Relaxed structures: I-4 Cu2ZnSnSe4(100) on Pm-3m BaSnO3(100)

1 cell of Cu2ZnSnSe4(100) on 4 of BaSnO3(100), with [010] along [011]; the film is strained by +2.9% and +2.7% in the plane and −3.8% along its normal. The learned potential PET-MAD placed the film on the substrate, for up to three pairs of terminations. DFT then relaxed up to 6 Å on each side of the interface, with the rest of the substrate held and the rest of the film rigid, and the same atoms of each slab alone.

The interface (20 Ba, 16 Cu, 60 O, 32 Se, 28 Sn and 8 Zn atoms), relaxed in r2SCAN+rVV10:
164
Lattice="4.1233 4.1233 0 -8.2465 8.2465 0 0 0 56" pbc="T T F"
O 2.059 2.06 7.085
O -2.065 6.183 7.085
O 2.059 6.183 7.085
O -2.065 10.307 7.085
Ba -4.122 4.122 7.21
Ba 0.001 4.122 7.21
Ba -8.245 8.245 7.21
Ba -4.122 8.245 7.21
O 0 2.06 9.146
Sn 2.06 2.059 9.124
O -2.061 4.122 9.146
O 2.062 4.122 9.146
O -4.123 6.183 9.146
Sn -2.063 6.183 9.124
O 0 6.183 9.146
Sn 2.061 6.183 9.124
O -6.184 8.245 9.146
O -2.061 8.245 9.146
O -4.123 10.306 9.146
Sn -2.063 10.306 9.124
O -2.063 2.062 11.195
O 2.061 2.062 11.195
Ba -0.003 4.12 11.224
Ba 4.121 4.12 11.224
O -6.186 6.185 11.195
O -2.063 6.185 11.195
Ba -4.126 8.244 11.224
Ba -0.002 8.244 11.224
Sn -2.062 2.062 13.258
O 0 2.062 13.258
Sn 2.062 2.062 13.258
O -2.062 4.123 13.258
O 2.062 4.123 13.258
Sn -6.185 6.185 13.258
O -4.123 6.185 13.258
Sn -2.062 6.185 13.258
O 0 6.185 13.258
O -6.185 8.246 13.258
O -2.062 8.246 13.258
O -4.123 10.308 13.258
Ba 0 0 15.32
O -2.062 2.062 15.32
O 2.062 2.062 15.32
Ba -4.123 4.123 15.32
Ba 0 4.123 15.32
O -6.185 6.185 15.32
O -2.062 6.185 15.32
Ba -4.123 8.246 15.32
Sn -2.062 2.062 17.382
O 0 2.062 17.382
Sn 2.062 2.062 17.382
O -2.062 4.123 17.382
O 2.062 4.123 17.382
Sn -6.185 6.185 17.382
O -4.123 6.185 17.382
Sn -2.062 6.185 17.382
O 0 6.185 17.382
O -6.185 8.246 17.382
O -2.062 8.246 17.382
O -4.123 10.308 17.382
Ba 0 0 19.443
O -2.062 2.062 19.443
O 2.062 2.062 19.443
Ba -4.123 4.123 19.443
Ba 0 4.123 19.443
O -6.185 6.185 19.443
O -2.062 6.185 19.443
Ba -4.123 8.246 19.443
O 0.011 6.181 21.4
O -4.138 10.357 21.45
Sn 2.045 2.064 21.492
O -2.045 4.106 21.485
O 2.01 4.121 21.539
Sn -6.185 6.209 21.516
Sn -2.043 6.175 21.514
Sn 2.048 6.171 21.501
O -6.162 8.261 21.481
O -2.059 8.252 21.526
O -0.023 2.022 21.562
O -4.109 6.187 21.559
Ba 0.023 8.191 23.459
Ba -4.115 8.405 23.506
O 2.068 2.075 23.565
Ba -0.02 4.072 23.577
Ba 4.078 4.083 23.621
O -1.722 6.062 23.568
O 1.94 6.23 23.63
O -2.279 10.367 23.571
O -3.98 6.236 24.785
O -1.871 8.303 25.446
O -6.241 8.248 25.478
Sn 1.846 2.021 25.592
O 1.995 4.058 25.576
Sn -5.799 6.222 25.568
Sn -2.109 6.268 25.599
O -0.142 2.05 25.651
Sn 1.94 6.088 25.683
O -4.382 10.296 25.838
O -0.147 5.787 25.972
O -2.48 3.996 26.052
Se -3.494 10.396 27.451
Se -3.789 6.459 27.646
Cu 0.373 5.396 27.968
Sn -3.408 3.893 28.117
Cu -7.917 8.247 28.604
Zn -3.611 8.42 28.976
Se 2.357 4.829 29.373
Se -1.339 4.694 29.614
Se -5.915 8.711 29.745
Se -1.522 8.754 29.974
Zn -1.532 2.674 30.948
Sn 2.436 2.72 31.036
Cu -1.571 6.623 31.07
Cu -5.747 6.706 31.146
Se 0.499 6.615 32.342
Se -3.642 6.785 32.334
Se 0.333 2.603 32.534
Se -3.617 10.858 32.477
Cu 0.407 0.528 33.782
Sn -3.722 4.657 33.782
Cu 0.398 4.662 33.791
Zn -3.714 8.773 33.792
Se 2.462 4.735 35.043
Se -5.809 8.669 35.097
Se -1.556 4.673 35.209
Se -1.729 8.788 35.265
Zn -1.653 2.588 36.523
Sn 2.463 2.596 36.514
Cu -5.787 6.724 36.523
Cu -1.654 6.713 36.513
Se 0.376 6.607 37.829
Se -3.723 6.797 37.774
Se -3.617 10.858 37.94
Se 0.333 2.603 37.996
Cu 0.407 0.528 39.244
Sn -3.722 4.657 39.245
Cu 0.398 4.662 39.254
Zn -3.714 8.773 39.254
Se 2.462 4.735 40.505
Se -5.809 8.669 40.56
Se -1.556 4.673 40.672
Se -1.729 8.788 40.728
Zn -1.653 2.588 41.986
Sn 2.463 2.596 41.977
Cu -5.787 6.724 41.985
Cu -1.654 6.713 41.976
Se -3.723 6.797 43.237
Se 0.376 6.607 43.291
Se -3.617 10.858 43.403
Se 0.333 2.603 43.459
Cu 0.472 0.534 44.695
Sn -3.725 4.653 44.664
Cu 0.397 4.668 44.783
Zn -3.81 8.766 44.753
Se 2.547 4.711 45.925
Se -1.65 4.625 46.134
Se -5.822 8.949 46.128
Se -1.714 8.612 46.223
Cu -5.838 6.739 46.572
Cu -0.855 6.587 47.206
Zn -1.652 2.504 47.432
Sn -5.329 11.136 47.812
Se 0.389 3.445 48.796
Se 0.544 5.883 48.911

The strained slab of I-4 Cu2ZnSnSe4(100) alone (16 Cu, 32 Se, 8 Sn and 8 Zn atoms), relaxed in r2SCAN+rVV10:
64
Lattice="4.1233 4.1233 0 -8.2465 8.2465 0 0 0 35.84" pbc="T T F"
Se -2.909 10.72 6.923
Se -4.57 6.744 6.973
Sn -4.031 4.223 8.008
Zn -3.66 8.748 8.363
Cu -7.723 8.001 8.6
Cu 0.368 4.704 9.218
Se 2.62 4.729 9.551
Se -1.84 4.714 9.683
Se -5.768 8.766 9.685
Se -1.756 8.7 9.879
Zn -1.647 2.697 11.045
Cu -5.818 6.72 11.029
Sn 2.438 2.627 11.13
Cu -1.679 6.66 11.125
Se 0.387 6.61 12.384
Se -3.773 6.791 12.35
Se -3.644 10.873 12.51
Se 0.306 2.619 12.566
Cu 0.381 0.543 13.815
Sn -3.749 4.673 13.816
Cu 0.372 4.678 13.824
Zn -3.741 8.788 13.825
Se 2.436 4.751 15.075
Se -5.836 8.684 15.13
Se -1.582 4.688 15.242
Se -1.756 8.804 15.298
Sn 2.436 2.611 16.547
Cu -1.681 6.728 16.546
Zn -1.679 2.603 16.556
Cu -5.813 6.739 16.556
Se -3.749 6.812 17.807
Se 0.349 6.623 17.862
Se 0.306 2.619 18.029
Se -3.644 10.873 17.973
Cu 0.381 0.543 19.277
Sn -3.749 4.673 19.278
Cu 0.372 4.678 19.287
Zn -3.741 8.788 19.287
Se 2.436 4.751 20.538
Se -5.836 8.684 20.593
Se -1.582 4.688 20.705
Se -1.756 8.804 20.761
Zn -1.679 2.603 22.019
Sn 2.436 2.611 22.01
Cu -5.813 6.739 22.018
Cu -1.681 6.728 22.009
Se 0.349 6.623 23.324
Se -3.749 6.812 23.27
Se -3.644 10.873 23.436
Se 0.306 2.619 23.492
Cu 0.446 0.55 24.728
Sn -3.751 4.669 24.697
Cu 0.371 4.684 24.816
Zn -3.836 8.781 24.786
Se 2.521 4.726 25.958
Se -1.676 4.64 26.167
Se -5.849 8.964 26.161
Se -1.741 8.628 26.256
Cu -5.864 6.754 26.605
Cu -0.882 6.603 27.239
Zn -1.679 2.52 27.465
Sn 2.891 2.905 27.845
Se 0.362 3.461 28.829
Se 0.517 5.898 28.944

The interface (20 Ba, 16 Cu, 60 O, 32 Se, 28 Sn and 8 Zn atoms), relaxed in r2SCAN+rVV10:
164
Lattice="4.1233 4.1233 0 -8.2465 8.2465 0 0 0 56" pbc="T T F"
O -0.001 2.059 6.666
Sn 2.06 2.06 6.685
O -2.059 4.122 6.666
O 2.064 4.122 6.666
O -4.124 6.182 6.666
Sn -2.063 6.184 6.685
O -0.001 6.182 6.666
Sn 2.06 6.184 6.685
O -6.182 8.245 6.666
O -2.059 8.245 6.666
O -4.124 10.306 6.666
Sn -2.063 10.307 6.685
O 2.062 2.061 8.711
Ba -0.002 4.12 8.658
O -2.062 6.184 8.711
O 2.062 6.184 8.711
Ba -4.125 8.243 8.658
Ba -0.002 8.243 8.658
O -2.062 10.307 8.711
Ba -4.125 12.366 8.658
O 0.001 2.061 10.767
O -2.059 4.122 10.768
O 2.064 4.122 10.768
O -4.122 6.184 10.767
Sn -2.061 6.183 10.773
O 0.001 6.184 10.767
Sn 2.062 6.183 10.773
O -6.183 8.245 10.768
O -2.059 8.245 10.768
Sn -6.184 10.306 10.773
O -4.123 10.308 10.767
Sn -2.061 10.306 10.773
Ba 0 0 12.828
O -2.062 2.062 12.828
O 2.062 2.062 12.828
Ba -4.123 4.123 12.828
Ba 0 4.123 12.828
O -6.185 6.185 12.828
O -2.062 6.185 12.828
Ba -4.123 8.246 12.828
Sn -2.062 2.062 14.889
O 0 2.062 14.889
Sn 2.062 2.062 14.889
O -2.062 4.123 14.889
O 2.062 4.123 14.889
Sn -6.185 6.185 14.889
O -4.123 6.185 14.889
Sn -2.062 6.185 14.889
O 0 6.185 14.889
O -6.185 8.246 14.889
O -2.062 8.246 14.889
O -4.123 10.308 14.889
Ba 0 0 16.951
O -2.062 2.062 16.951
O 2.062 2.062 16.951
Ba -4.123 4.123 16.951
Ba 0 4.123 16.951
O -6.185 6.185 16.951
O -2.062 6.185 16.951
Ba -4.123 8.246 16.951
Sn -2.062 2.062 19.013
O 0 2.062 19.013
Sn 2.062 2.062 19.013
O -2.062 4.123 19.013
O 2.062 4.123 19.013
Sn -6.185 6.185 19.013
O -4.123 6.185 19.013
Sn -2.062 6.185 19.013
O 0 6.185 19.013
O -6.185 8.246 19.013
O -2.062 8.246 19.013
O -4.123 10.308 19.013
Ba 0 0.012 21.066
O 2.048 2.094 21.052
Ba -4.134 4.136 21.053
Ba 0.003 4.13 21.063
O -6.122 6.148 21.1
O -2.106 6.239 21.059
O 2.032 6.205 21.073
Ba -4.136 8.272 21.066
O -4.133 10.334 23.042
Sn -2.076 2.102 23.131
O -0.004 2.092 23.079
Sn 2.055 2.092 23.116
O -2.109 4.189 23.084
O 2.054 4.158 23.129
Sn -2.077 6.206 23.104
O -0.047 6.19 23.135
O -6.175 8.271 23.058
Sn -6.19 6.207 23.185
O -2.06 8.237 23.24
O -4.098 6.215 23.311
Ba 0.015 0.036 25.085
O 2.062 2.06 25.149
O -2.068 2.238 25.111
Ba 0.062 4.046 25.164
Ba 0.002 8.186 25.167
Ba -4.259 8.427 25.15
O -2.209 10.407 25.183
O -1.75 6.099 25.339
Se -2.607 6.281 27.003
Se 2.225 4.979 27.671
Cu -1.621 7.242 28.8
Sn 2.287 2.698 28.895
Zn -1.638 2.415 29.407
Cu -5.9 8.414 29.481
Se -3.733 7.643 30.036
Se 0.301 7.496 30.06
Se -3.784 11.656 30.312
Se 0.229 3.44 30.424
Cu 0.3 1.332 31.584
Sn -3.811 5.512 31.578
Cu 0.289 5.598 31.557
Zn -3.747 9.621 31.597
Se 2.343 5.544 32.863
Se -5.875 9.486 32.899
Se -1.641 5.487 33.016
Se -1.814 9.603 33.072
Zn -1.738 3.402 34.33
Sn 2.378 3.41 34.321
Cu -5.872 7.538 34.33
Cu -1.739 7.527 34.32
Se 0.291 7.422 35.636
Se -3.808 7.612 35.581
Se -3.702 11.672 35.748
Se 0.248 3.418 35.804
Cu 0.322 1.343 37.052
Sn -3.807 5.472 37.053
Cu 0.313 5.477 37.062
Zn -3.799 9.587 37.062
Se 2.377 5.55 38.313
Se -5.894 9.483 38.367
Se -1.641 5.487 38.479
Se -1.814 9.603 38.535
Zn -1.738 3.402 39.793
Sn 2.378 3.41 39.784
Cu -5.872 7.538 39.793
Cu -1.739 7.527 39.783
Se -3.808 7.612 41.044
Se 0.291 7.422 41.099
Se -3.702 11.672 41.21
Se 0.248 3.418 41.266
Cu 0.322 1.343 42.514
Sn -3.807 5.472 42.515
Cu 0.313 5.477 42.524
Zn -3.799 9.587 42.525
Se 2.377 5.55 43.776
Se -5.894 9.483 43.83
Se -1.641 5.487 43.942
Se -1.814 9.603 43.998
Sn 2.375 3.406 45.203
Cu -1.674 7.534 45.234
Zn -1.833 3.396 45.291
Cu -5.873 7.544 45.322
Se -3.723 7.587 46.464
Se 0.278 7.702 46.667
Se -3.796 11.624 46.673
Se 0.263 3.242 46.762
Cu 0.263 5.492 47.111
Cu 1.122 1.217 47.745
Zn -3.799 9.504 47.971
Sn -3.352 5.765 48.351
Se -5.881 6.321 49.335
Se -5.726 8.759 49.45

The interface (20 Ba, 16 Cu, 60 O, 32 Se, 28 Sn and 8 Zn atoms), relaxed in r2SCAN+rVV10:
164
Lattice="4.1233 4.1233 0 -8.2465 8.2465 0 0 0 57.6" pbc="T T F"
O -0.001 2.059 7.05
O -2.059 4.122 7.05
O 2.064 4.122 7.05
O -4.124 6.182 7.05
O -0.001 6.182 7.05
O -6.182 8.245 7.05
O -2.059 8.245 7.05
O -4.124 10.306 7.05
Sn 2.06 2.06 7.068
Sn -2.063 6.184 7.068
Sn 2.06 6.184 7.068
Sn -2.063 10.307 7.068
Ba -0.002 4.12 9.041
Ba -4.125 8.243 9.041
Ba -0.002 8.243 9.041
Ba -4.125 12.366 9.041
O 2.062 2.061 9.094
O -2.062 6.184 9.094
O 2.062 6.184 9.094
O -2.062 10.307 9.094
O 0.001 2.061 11.151
O -2.059 4.122 11.151
O 2.064 4.122 11.151
O -4.122 6.184 11.151
Sn -2.061 6.183 11.156
O 0.001 6.184 11.151
Sn 2.062 6.183 11.156
O -6.183 8.245 11.151
O -2.059 8.245 11.151
Sn -6.184 10.306 11.156
O -4.123 10.308 11.151
Sn -2.061 10.306 11.156
Ba 0 0 13.211
O -2.062 2.062 13.211
O 2.062 2.062 13.211
Ba -4.123 4.123 13.211
Ba 0 4.123 13.211
O -6.185 6.185 13.211
O -2.062 6.185 13.211
Ba -4.123 8.246 13.211
Sn -2.062 2.062 15.273
O 0 2.062 15.273
Sn 2.062 2.062 15.273
O -2.062 4.123 15.273
O 2.062 4.123 15.273
Sn -6.185 6.185 15.273
O -4.123 6.185 15.273
Sn -2.062 6.185 15.273
O 0 6.185 15.273
O -6.185 8.246 15.273
O -2.062 8.246 15.273
O -4.123 10.308 15.273
Ba 0 0 17.334
O -2.062 2.062 17.334
O 2.062 2.062 17.334
Ba -4.123 4.123 17.334
Ba 0 4.123 17.334
O -6.185 6.185 17.334
O -2.062 6.185 17.334
Ba -4.123 8.246 17.334
Sn -2.062 2.062 19.396
O 0 2.062 19.396
Sn 2.062 2.062 19.396
O -2.062 4.123 19.396
O 2.062 4.123 19.396
Sn -6.185 6.185 19.396
O -4.123 6.185 19.396
Sn -2.062 6.185 19.396
O 0 6.185 19.396
O -6.185 8.246 19.396
O -2.062 8.246 19.396
O -4.123 10.308 19.396
Ba -4.125 4.125 21.441
Ba -0.002 4.125 21.441
O -2.066 6.186 21.45
Ba -8.242 8.248 21.437
Ba -4.121 8.248 21.44
O -2.048 2.052 21.458
O -6.194 6.195 21.46
O -6.181 10.31 21.455
O 0.014 2.073 23.524
Sn 2.07 2.072 23.529
O -2.074 4.123 23.495
O 2.074 4.114 23.516
Sn -6.181 6.19 23.539
O -4.123 6.19 23.494
Sn -2.066 6.187 23.524
O -0.006 6.186 23.481
Sn 2.06 6.183 23.527
O -6.166 8.263 23.513
O -2.073 8.251 23.497
O -4.124 10.324 23.528
Ba -0.051 4.167 25.466
O 2.038 6.158 25.543
Ba -4.098 8.237 25.47
Ba -0.015 8.25 25.458
Ba -8.202 8.279 25.457
O -6.164 6.184 25.569
O -2.061 6.194 25.56
O -6.168 10.233 25.611
Se 2.112 3.176 27.891
Se -2.151 3.286 28.244
Sn 2.06 5.176 29.493
Cu 1.764 1.972 29.806
Zn -1.727 4.619 30.066
Cu -2.088 9.551 30.649
Se -3.981 5.471 30.934
Se -4.323 9.66 30.905
Se -0.006 1.355 31.163
Se 0.063 5.542 31.25
Cu -0.035 3.431 32.415
Cu -0.056 7.693 32.43
Zn -4.133 11.651 32.449
Sn -4.149 7.566 32.472
Se -2.096 3.489 33.719
Se 2.012 3.296 33.768
Se -6.278 7.538 33.937
Se -1.981 7.546 33.881
Zn -2.079 5.461 35.195
Sn 2.037 5.469 35.186
Cu -6.212 9.597 35.195
Cu -2.08 9.586 35.185
Se -4.149 9.67 36.446
Se -4.173 5.357 36.501
Se 0.08 1.361 36.613
Se -0.093 5.476 36.669
Cu -0.018 3.401 37.917
Sn -4.148 7.53 37.918
Cu -0.027 7.535 37.926
Zn -4.14 11.646 37.927
Se 2.012 3.295 39.232
Se -2.087 3.485 39.178
Se -1.981 7.546 39.344
Se -6.278 7.538 39.4
Sn 2.037 5.469 40.649
Cu -2.08 9.586 40.648
Zn -2.079 5.461 40.658
Cu -6.212 9.597 40.658
Se -4.149 9.67 41.909
Se -4.173 5.357 41.964
Se 0.08 1.361 42.075
Se -0.093 5.476 42.131
Cu -0.018 3.401 43.379
Sn -4.148 7.53 43.38
Cu -0.027 7.535 43.389
Zn -4.14 11.646 43.39
Se -2.087 3.485 44.64
Se 2.012 3.295 44.695
Se -1.981 7.546 44.807
Se -6.278 7.538 44.863
Zn -2.08 5.457 46.14
Sn 2.016 5.466 46.1
Cu -2.102 9.588 46.138
Cu -6.308 9.615 46.152
Se -4.167 5.458 47.417
Se -4.19 9.545 47.369
Se 0.001 1.179 47.605
Se -0.079 5.651 47.651
Cu -0.026 3.409 47.915
Cu -0.72 7.796 48.732
Zn -3.402 11.325 48.678
Sn -4.041 7.503 49.088
Se -6.156 7.694 50.448
Se -2.047 7.363 50.518

The strained slab of I-4 Cu2ZnSnSe4(100) alone (16 Cu, 32 Se, 8 Sn and 8 Zn atoms), relaxed in r2SCAN+rVV10:
64
Lattice="4.1233 4.1233 0 -8.2465 8.2465 0 0 0 35.84" pbc="T T F"
Se 2.243 3.344 6.71
Se -2.231 3.362 6.777
Sn 2.079 5.36 8.109
Cu 1.745 2.05 8.509
Zn -1.73 4.724 8.555
Cu -2.084 9.56 9.284
Se -4.325 9.646 9.536
Se -3.975 5.452 9.582
Se -0.032 1.366 9.809
Se 0.055 5.524 9.841
Cu -0.022 3.438 11.059
Sn -4.137 7.561 11.099
Cu -0.053 7.658 11.054
Zn -4.133 11.631 11.069
Se -2.095 3.487 12.343
Se 2.016 3.295 12.398
Se -1.975 7.544 12.508
Se -6.272 7.536 12.564
Zn -2.072 5.459 13.822
Sn 2.043 5.467 13.813
Cu -6.206 9.595 13.822
Cu -2.074 9.584 13.812
Se -4.167 5.355 15.128
Se -4.143 9.668 15.073
Se 0.086 1.359 15.24
Se -0.087 5.474 15.296
Cu -0.013 3.399 16.544
Sn -4.142 7.528 16.545
Cu -0.022 7.533 16.553
Zn -4.134 11.643 16.554
Se -2.081 3.483 17.805
Se 2.018 3.293 17.859
Se -6.272 7.536 18.027
Se -1.975 7.544 17.971
Zn -2.072 5.459 19.285
Sn 2.043 5.467 19.276
Cu -6.206 9.595 19.285
Cu -2.074 9.584 19.275
Se -4.143 9.668 20.536
Se -4.167 5.355 20.591
Se 0.086 1.359 20.702
Se -0.087 5.474 20.759
Cu -0.013 3.399 22.006
Sn -4.142 7.528 22.007
Cu -0.022 7.533 22.016
Zn -4.134 11.643 22.017
Se 2.018 3.293 23.322
Se -2.081 3.483 23.267
Se -1.975 7.544 23.434
Se -6.272 7.536 23.49
Sn 2.022 5.464 24.727
Zn -2.074 5.455 24.767
Cu -6.302 9.613 24.779
Cu -2.096 9.586 24.765
Se -4.161 5.456 26.044
Se -4.184 9.543 25.996
Se 0.007 1.177 26.232
Se -0.073 5.649 26.277
Cu -0.02 3.407 26.542
Zn -3.396 11.323 27.305
Cu -0.714 7.794 27.359
Sn -4.035 7.5 27.715
Se -2.041 7.361 29.145
Se -6.15 7.692 29.075
